Relaxed surfaces of MgTlAs (R-3m)

Miller indices refer to the conventional cell with roughly a = 4.3 Å, c = 29.9 Å. A slab's termination, or an adsorbate's site, needn't be the most stable one. Unless it was free, the lattice is the bulk crystal's, which may come from another functional.

A (0001) slab (4 As, 4 Mg and 4 Tl atoms), relaxed in r2SCAN+rVV10:
12
Lattice="4.4169 0 0 -2.2085 3.8252 0 0 0 30.764" pbc="T T F"
Tl 0 0 7.151
As 0 2.55 8.968
Mg 2.208 1.275 9.73
Mg 0 2.55 11.676
As 2.208 1.275 12.439
Tl 0 0 14.208
Tl 0 2.55 16.556
As 2.208 1.275 18.325
Mg 0 0 19.088
Mg 2.208 1.275 21.034
As 0 0 21.796
Tl 0 2.55 23.613
